Relaxed structures: amorphous Ge27Si23Te50 oxide

A learned potential made each cell by melting and quenching, and DFT then relaxed it at 0 K.

A cell of the glass, with its volume free (Ge9O68Si8Te17), relaxed in r2SCAN+rVV10:
102
Lattice="11.4119 0 0 0 11.4119 0 0 0 11.4119" pbc="T T T"
Te 9.444 7.215 0.012
O 2.462 4.344 0.133
O 6.272 3.827 0.396
O 1.542 7.068 0.387
O 10.402 9.145 0.428
O 11.35 1.846 0.533
Ge 6.993 9.326 0.641
Ge 5.799 5.368 1.08
Te 9.749 10.849 1.064
O 1.356 11.324 1.219
O 8.961 2.161 1.287
Si 5.002 1.403 1.485
O 3.804 2.508 1.702
O 8.052 10.292 1.687
Ge 2.885 10.507 1.654
O 4.208 5.348 1.781
O 4.395 11.361 1.836
O 6.219 8.349 1.882
O 11.387 5.567 2.105
O 3.094 8.734 2.054
Te 0.752 7.229 2.206
O 8.762 7.514 2.185
Te 2.912 4.042 2.267
O 6.279 1.562 2.434
O 6.751 5.85 2.48
Si 7.279 7.4 2.741
Te 7.826 2.687 2.956
O 2.36 6.413 2.985
Te 3.857 7.597 3.334
O 2.359 10.765 3.459
O 10.783 10.767 3.534
O 8.5 0.947 3.564
O 3.971 3.985 3.939
O 9.551 3.394 4.009
Ge 0.891 0.001 4.121
Te 10.144 5.155 4.26
O 6.989 7.841 4.296
O 0.617 1.769 4.354
O 5.459 10.034 4.395
O 3.931 1.371 4.508
O 0.314 7.243 4.528
O 6.883 2.963 4.748
O 0.441 4.418 4.681
O 3.052 8.165 4.896
Te 9.303 0.147 5.094
Si 3.84 2.888 5.136
Si 6.691 9.219 5.14
O 8.082 10.07 5.143
Ge 4.68 11.384 5.248
Si 0.802 2.993 5.411
O 2.367 3.115 5.782
O 0.889 10.984 5.872
Te 1.323 7.794 5.99
O 6.077 0.591 6.124
O 9.561 5.379 6.076
O 8.556 1.444 6.3
O 4.854 3.082 6.366
O 3.626 10.616 6.4
Te 6.752 2.324 6.506
O 2.007 6.054 6.538
O 6.174 8.823 6.622
O 11.408 2.913 6.833
Ge 2.117 11.12 7.11
O 4.422 6.928 7.301
O 11.186 7.437 7.27
Te 3.301 5.387 7.802
Te 9.691 6.432 7.795
O 2.181 1.283 7.909
Si 5.481 8.033 7.865
Si 0.157 3.619 8.296
O 1.709 9.86 8.269
O 10.537 4.901 8.501
O 10.206 10.01 8.464
O 7.351 0.343 8.637
O 1.657 4.217 8.559
O 6.754 7.289 8.583
Te 9.088 0.58 9.039
O 4.675 8.875 8.971
O 4.302 0.101 9.113
O 6.03 4.688 9.187
Ge 3.257 1.478 9.299
O 4.236 2.94 9.32
O 2.795 6.351 9.437
Te 0.233 9.493 9.486
O 11.214 2.705 9.57
O 10.205 7.371 9.64
Ge 6.721 6.136 9.881
O 8.706 2.363 10.109
Te 6.039 2.846 10.082
Ge 4.465 10.123 10.171
O 0.292 11.306 10.208
Te 1.432 5.54 10.595
O 8.283 5.741 10.611
O 2.348 1.545 10.769
O 8.882 11.137 10.781
O 7.937 8.297 10.962
O 5.961 10.242 11.065
O 5.662 6.577 11.229
O 3.088 10.027 11.235
Si 1.041 0.815 11.32
O 5.312 1.491 11.304
Te 9.999 3.063 11.299

A cell of the glass, with its volume free (Ge9O68Si8Te17), relaxed in r2SCAN+rVV10:
102
Lattice="11.4498 0 0 0 11.4498 0 0 0 11.4498" pbc="T T T"
O 3.473 1.351 0.062
Si 1.899 1.576 0.166
O 4.594 10.326 0.247
O 7.474 3.177 0.396
O 10.061 8.699 0.547
O 7.673 9.171 0.637
O 0.414 5.157 0.931
Te 3.214 7.481 0.899
O 1.329 7.926 0.908
O 3.092 5.587 1.039
O 5.88 1.379 1.091
Te 5.72 3.536 1.091
Te 10.639 3.616 1.153
O 10.173 1.485 1.466
Te 4.435 0.233 1.573
Si 8.095 5.65 1.552
O 1.553 1.383 1.794
O 6.583 5.134 1.84
Te 10.876 11.24 1.88
Ge 8.892 8.764 2.049
O 9.263 4.595 2.072
O 9.116 10.668 2.166
O 8.482 7.005 2.299
O 5.717 10.499 2.489
O 3.614 7.84 2.648
O 0.116 3.326 2.814
O 2.763 3.528 2.868
Si 1.525 2.509 2.974
O 5.477 3.122 3.015
O 10.499 8.676 3.12
O 1.389 6.738 3.439
O 2.316 10.579 3.399
O 7.802 9.04 3.549
O 11.122 0.098 3.816
Ge 4.157 3.95 3.872
O 4.269 5.667 3.945
Te 7.021 10.707 3.883
Ge 11.402 7.525 4.031
Ge 3.038 6.931 4.215
O 1.693 1.756 4.414
O 10.225 6.319 4.692
Te 1.365 11.276 4.758
O 7.551 4.915 4.874
O 3.619 8.364 5.127
O 5.883 9.833 5.091
O 9.514 2.84 5.234
Te 7.705 3.088 5.25
Te 8.485 6.774 5.348
O 4.234 3.118 5.395
O 0.577 8.375 5.49
O 2.428 6.189 5.81
O 8.265 11.022 5.799
Si 4.748 9.113 5.969
Te 0.082 3.077 6.157
Te 9.84 10.167 6.268
O 9.164 8.391 6.445
O 11.423 1.328 6.685
Ge 1.421 7.307 6.657
O 4.035 10.319 6.802
O 8.834 5.783 6.92
Ge 3.419 3.044 6.955
O 5.554 8.086 6.968
O 1.786 3.574 7.128
O 5.893 0.771 7.209
O 7.474 3.026 7.225
O 3.316 1.323 7.289
Si 4.424 0.207 7.629
O 0.202 6.504 7.588
O 10.644 3.785 7.723
O 2.157 8.358 7.835
Ge 10.305 5.503 7.864
O 4.588 3.833 7.999
Te 7.543 1.263 8.105
O 9.747 10.608 8.114
O 0.951 10.598 8.515
Ge 5.503 7.499 8.602
O 4.228 6.335 8.822
O 7.115 6.837 8.958
Si 1.531 9.188 9.076
O 4.412 11.277 9.195
Te 11.087 0.368 9.266
Si 4.441 4.78 9.312
O 9.703 5.826 9.462
O 6.574 1.785 9.691
Te 7.746 5.179 9.714
O 5.309 8.814 9.724
O 9.093 1.879 9.831
O 0.27 8.492 9.822
O 7.582 10.905 10.024
O 2.76 9.411 10.111
Si 4.278 9.998 10.142
O 3.245 4.198 10.188
O 5.793 4.835 10.244
O 1.463 6.164 10.272
Te 8.731 9.38 10.516
O 10.172 10.82 10.665
O 0.974 0.55 10.804
Te 7.862 1.22 11.132
Te 11.441 7.133 11.165
Ge 1.972 4.782 11.29
O 1.329 3.094 11.377
O 8.149 5.969 11.381

A cell of the glass, with its volume free (Ge9O66Si7Te17), relaxed in r2SCAN+rVV10:
99
Lattice="11.3549 0 0 0 11.3549 0 0 0 11.3549" pbc="T T T"
Si 8.107 6.772 0.567
Ge 5.302 7.929 0.634
O 4.721 5.366 0.679
O 9.195 7.969 0.708
Ge 9.207 9.711 0.69
O 2.266 9.331 0.771
O 2.23 0.606 0.976
O 5.773 9.566 0.999
O 10.919 10.034 1.069
Si 5.961 2.298 1.306
O 6.182 0.723 1.528
O 11.141 6.177 1.617
O 4.541 2.926 1.824
O 2.415 5.624 1.805
O 7.242 3.126 1.872
O 8.149 10.274 1.942
Si 6.541 10.574 2.001
O 7.692 6.418 2.126
O 4.601 7.45 2.176
Te 0.652 8.978 2.347
Si 1.797 0.638 2.546
Te 0.882 4.757 2.642
O 9.013 1.406 2.652
O 0.435 1.473 2.845
Te 4.125 5.681 2.784
O 9.415 4.414 2.942
O 1.525 10.461 3.119
O 3 1.188 3.521
Te 8.248 2.936 3.547
Te 8.928 6.187 3.558
O 10.556 9.114 3.582
O 6.111 10.376 3.556
O 2.463 4.066 3.813
Te 10.2 0.608 4.003
O 0.593 5.939 4.05
O 3.244 6.7 4.198
Ge 3.203 2.638 4.456
O 7.401 5.784 4.567
O 4.84 3.191 4.736
O 9.896 2.27 4.83
O 8.588 10.898 4.937
Ge 6.858 11.007 5.041
O 6.623 1.401 5.088
O 1.206 8.243 5.175
Ge 1.897 6.578 5.391
Te 10.723 8.558 5.624
Si 5.95 2.683 5.824
O 9.542 5.007 5.757
Te 4.408 8.752 6.038
O 2.504 2.354 6.081
O 7.106 3.736 6.063
O 5.855 7.653 6.244
O 11.05 10.315 6.166
Ge 7.827 5.367 6.334
O 5.755 10.402 6.272
O 0.978 5.699 6.592
O 8.442 7.203 6.649
O 3.182 7.191 6.682
Te 10.976 4.194 6.815
O 3.563 4.584 7.059
O 5.194 2.274 7.205
O 9.501 3.031 7.617
O 11.264 8.09 7.562
O 3.356 0.438 7.724
O 11.174 1.005 7.704
Te 3.377 2.689 7.747
O 6.993 5.626 7.869
O 4.188 9.219 7.954
O 8.02 9.582 7.965
Te 7.296 7.645 8.106
Te 0.633 10.666 8.08
Te 4.099 5.995 8.242
O 10.409 5.263 8.296
Si 9.864 1.718 8.429
O 8.66 0.649 8.552
Ge 10.443 6.991 8.619
Te 4.775 10.947 8.572
O 1.146 3.242 8.743
Si 8.864 10.451 9.004
O 10.475 10.105 9.071
O 2.494 6.353 9.213
O 8.858 7.409 9.265
O 4.483 4.436 9.454
O 1.887 9.177 9.702
O 1.21 0.296 9.866
O 10.302 2.046 9.998
O 11.276 6.936 10.217
O 3.964 10.97 10.315
Te 0.732 2.528 10.407
O 4.198 7.941 10.628
O 8.462 10.298 10.583
Te 2.276 7.646 10.73
O 5.728 2.699 11.05
Ge 2.307 10.719 10.971
O 0.201 4.214 11.24
O 6.718 7.197 11.227
Te 4.125 3.764 11.263
O 8.919 5.515 11.289
Ge 10.663 5.703 11.338

A cell of the glass, with its volume free (Ge9O66Si8Te16), relaxed in r2SCAN+rVV10:
99
Lattice="11.1663 0 0 0 11.1663 0 0 0 11.1663" pbc="T T T"
Si 2.393 3.406 0.472
O 3.638 4.426 0.458
O 1.014 3.998 1.035
O 6.14 5.084 1.035
O 2.873 2.006 1.167
Te 0.548 10.08 1.422
Te 8.596 3.904 1.46
O 9.893 5.289 1.614
O 2.506 9.966 1.671
O 9.685 9.994 1.77
O 9.962 2.905 2.378
O 0.567 8.397 2.35
O 4.525 0.267 2.532
O 0.671 0.42 2.577
O 5.077 3.109 2.558
Ge 0.093 4.374 2.557
O 4.556 8.726 2.639
O 7.15 9.073 2.739
Si 3.658 10.046 2.802
Ge 5.836 4.889 2.881
O 1.427 5.677 2.887
O 4.189 5.832 2.943
Te 3.708 1.94 3.015
O 7.573 4.154 3.008
Ge 8.679 9.75 3.179
O 6.62 6.501 3.403
O 0.989 3.028 3.597
Ge 5.917 8.084 3.559
O 8.597 0.191 3.862
Te 11.027 1.562 4.009
O 10.445 4.993 4.149
Te 2.828 5.254 4.085
Te 0.086 7.823 4.128
O 9.436 8.464 4.218
O 3.06 10.219 4.325
O 0.527 9.598 4.746
O 5.621 4.443 4.772
O 6.438 10.695 4.908
O 4.686 1.795 4.982
O 2.485 6.869 5.054
O 1.289 0.875 5.174
O 7.263 2.46 5.225
O 5.273 8.28 5.209
Si 1.787 10.492 5.311
Ge 7.755 0.751 5.393
Si 5.717 2.96 5.455
Si 10.769 4.581 5.679
Te 7.918 5.481 5.756
O 10.362 3.023 5.898
O 9.339 0.749 6.196
O 1.084 4.958 6.175
O 7.525 7.301 6.247
Te 5.239 10.854 6.359
O 9.668 5.507 6.511
O 0.287 7.571 6.468
O 2.085 10.16 6.836
O 3.561 5.349 6.912
Ge 2.013 6.401 6.857
O 5.327 3.223 7.049
Te 5.723 7.577 7.04
O 6.662 0.7 7.051
Ge 9.908 1.939 7.402
Te 10.375 8.834 7.38
O 6.025 9.399 7.41
O 7.282 5.05 7.502
O 2.876 7.853 7.474
Te 3.696 3.727 7.905
O 0.392 2.273 7.977
O 8.708 2.964 8.2
Si 2.26 9.165 8.248
O 9.54 7.591 8.486
O 9.686 0.435 8.57
O 1.403 5.9 8.571
O 0.579 9.228 8.592
Si 8.059 4.325 8.782
O 3.575 10.014 8.807
O 4.25 1.44 8.991
O 6.503 7.503 9.004
O 4.58 4.634 9.281
O 9.238 5.23 9.469
Ge 0.823 1.907 9.621
O 8.196 9.788 9.643
Te 6.394 1.456 9.689
O 1.675 0.38 9.765
O 6.973 4.011 9.913
Si 9.577 6.749 9.89
O 2.305 8.288 9.938
O 2.021 3.117 10.053
Te 3.614 0.115 10.22
O 5.726 10.92 10.239
Te 1.701 6.572 10.302
Te 9.505 0.183 10.413
Te 7.031 8.583 10.451
O 11.02 6.969 10.605
O 10.601 1.85 10.699
O 7.987 1.175 10.935
Ge 5.32 4.146 10.931
O 8.457 7.358 10.904
O 5.51 2.351 11.137

A cell of the glass, with its volume free (Ge9O68Si8Te17), relaxed in r2SCAN+rVV10:
102
Lattice="11.5941 0 0 0 11.5941 0 0 0 11.5941" pbc="T T T"
Te 4.055 5.024 0.003
O 11.553 10.641 0.129
Te 8.339 1.925 0.19
Si 3.567 0.304 0.435
Te 11.074 4.638 0.479
O 7.955 0.12 0.64
O 9.709 8.764 0.738
Ge 1.348 9.945 0.942
O 5.522 5.732 1.211
O 4.275 1.509 1.251
O 6.734 2.508 1.342
O 2.4 11.263 1.412
O 8.275 6.737 1.533
O 9.564 2.28 1.647
Te 7.314 5.139 1.919
O 7.197 9.394 1.921
Ge 8.593 8.357 2.066
Si 5.59 1.75 2.203
O 1.029 8.784 2.179
Ge 7.638 11.072 2.372
O 6.123 0.285 2.676
O 9.367 11.141 2.735
O 9.102 4.576 3.194
O 4.109 7.286 3.345
Te 9.603 2.813 3.535
O 5.228 2.595 3.552
O 6.615 5.718 3.569
O 9.431 8.514 3.594
Te 4.562 5.423 3.782
Si 0.854 9.065 3.758
O 8.001 2.033 3.96
O 11.514 10.313 4.026
Ge 9.702 10.358 4.337
O 0.236 7.673 4.393
O 2.343 9.246 4.442
O 5.138 9.934 4.359
O 7.725 10.483 4.417
O 2.661 5.017 4.537
Ge 3.998 8.624 4.492
O 2.053 2.204 5.196
Si 6.537 9.749 5.239
O 9.89 0.297 5.339
Te 6.229 1.784 5.257
O 6.815 8.155 5.365
Te 10.281 7.498 5.544
Ge 1.827 3.928 5.591
O 0.172 4.517 5.622
O 4.954 5.713 5.583
O 6.654 3.566 5.743
O 9.905 9.297 5.923
Te 2.901 0.777 6.142
O 4.209 8.007 6.127
O 4.537 1.901 6.294
Ge 5.916 7.024 6.417
O 0.982 0.002 6.455
O 9.166 4.036 6.536
Te 1.956 7.375 6.49
O 11.103 2.259 6.615
O 6.289 10.46 6.684
O 7.305 5.911 6.757
Si 7.576 4.328 6.858
Te 10.822 0.412 6.964
O 7.332 1.402 7.013
O 0.035 7.426 6.954
O 2.353 3.849 7.298
O 2.145 9.015 7.407
Te 10.821 3.998 7.485
O 5.954 7.823 8.001
O 2.922 0.975 8.063
O 4.836 5.172 8.142
O 2.365 6.483 8.133
Te 6.832 0.004 8.162
O 7.256 3.846 8.402
O 9.883 6 8.405
Ge 3.129 4.896 8.452
O 8.506 11.077 8.597
O 10.093 2.891 8.997
O 8.425 8.233 9.196
O 0.612 1.365 9.309
Ge 6.133 4.836 9.282
Si 6.867 7.793 9.311
Si 2.021 0.562 9.357
Te 1.96 8.75 9.393
O 1.535 10.601 9.364
O 3.854 9.038 9.556
O 6.937 6.257 9.909
Te 9.682 6.829 10.021
O 10.862 8.551 9.988
Si 11.019 2.151 10.103
O 2.847 4.371 10.069
O 6.266 8.818 10.445
O 2.856 0.908 10.691
O 5.464 4.029 10.69
O 4.076 6.665 10.697
O 11.525 5.977 10.837
O 10.052 1.153 10.924
Te 9.956 9.989 10.909
O 0.23 3.175 11.102
Te 4.577 8.785 11.357
O 9.331 4.414 11.51
O 2.298 8.952 11.467
O 4.638 10.761 11.567

A cell of the glass, with its volume free (Ge9O66Si7Te17), relaxed in r2SCAN+rVV10:
99
Lattice="11.5029 0 0 0 11.5029 0 0 0 11.5029" pbc="T T T"
Ge 1.545 3.902 0.139
O 6.748 6.471 0.091
Te 7.55 11.074 0.349
O 9.499 4.803 0.391
O 4.422 5.407 0.385
O 4.969 8.492 0.471
Te 4.651 3.176 0.769
O 2.627 7.422 0.778
O 7.784 9.1 0.897
O 11.423 0.909 1.153
Ge 9.759 1.566 1.31
O 2.84 3.503 1.344
O 0.551 4.451 1.604
Ge 5.958 5.882 1.569
O 10.723 6.941 1.604
O 6.206 11.103 1.702
O 0.145 9.549 1.794
O 8.694 0.347 1.902
O 5.805 4.155 1.991
Te 3.765 8.342 2.022
O 4.539 1.805 2.089
Te 10.291 4.826 2.105
Te 1.023 0.09 2.433
O 9.79 2.951 2.374
Ge 7.685 8.263 2.416
O 7.428 6.509 2.472
O 4.755 6.826 2.562
Ge 5.752 0.816 2.88
Te 10.995 8.211 2.951
O 1.288 1.836 3.276
O 9.195 8.685 3.262
O 2.474 7.584 3.539
O 6.444 8.922 3.497
O 11.185 11.181 3.739
O 6.808 1.78 3.87
O 4.782 11.37 3.951
Te 2.508 5.778 4.202
O 2.492 10.414 4.6
Si 1.15 2.406 4.793
O 0.939 4.007 4.961
O 6.282 4.252 4.952
Si 6.22 8.649 5.086
Si 3.997 10.658 5.145
Si 10.873 0.214 5.276
O 11.298 1.756 5.423
O 3.908 5.82 5.42
O 6.309 7.055 5.373
O 9.696 6.49 5.508
O 4.746 9.232 5.478
O 9.338 11.41 5.527
O 2.504 2.037 5.575
Ge 6.594 2.208 5.587
Te 8.808 4.522 5.572
O 1.316 6.311 5.643
Te 1.157 9.264 5.75
O 7.386 9.362 5.945
O 8.125 2.783 6.236
O 0.435 10.956 6.237
Te 5.769 5.466 6.262
O 6.704 0.564 6.387
O 4.999 2.522 6.361
O 3.96 0.062 6.482
O 10.939 8.678 6.512
Ge 7.966 10.913 6.469
Si 3.663 1.638 6.632
O 10.346 4.048 6.585
Ge 0.387 4.966 6.559
Si 10.181 7.295 6.822
O 7.691 5.32 6.929
O 2.211 9.396 7.298
O 11.169 6.269 7.653
O 1.413 4.146 7.831
O 8.936 7.853 7.764
O 3.096 1.974 8.115
O 8.535 10.633 8.135
Te 3.129 7.953 8.348
Te 1.4 2.505 8.85
O 9.316 3.856 9.243
Te 8.831 9.073 9.194
O 4.059 9.376 9.173
O 1.554 7.882 9.396
O 6.516 7.986 9.421
O 10.716 9.477 9.412
Te 6.88 5.969 9.812
O 8.711 6.415 9.911
O 3.962 6.879 9.872
Te 7.928 2.442 10.068
Te 10.321 5.128 10.135
Ge 5.382 9.019 10.343
O 2.437 2.811 10.391
O 0.112 3.56 10.549
O 6.128 10.571 10.51
O 7.033 4.009 10.643
Te 0.548 8.88 10.762
O 1.947 5.441 10.869
O 1.513 10.378 10.901
O 9.482 1.965 11.109
Si 3.253 6.303 11.205
O 6.897 1.547 11.479
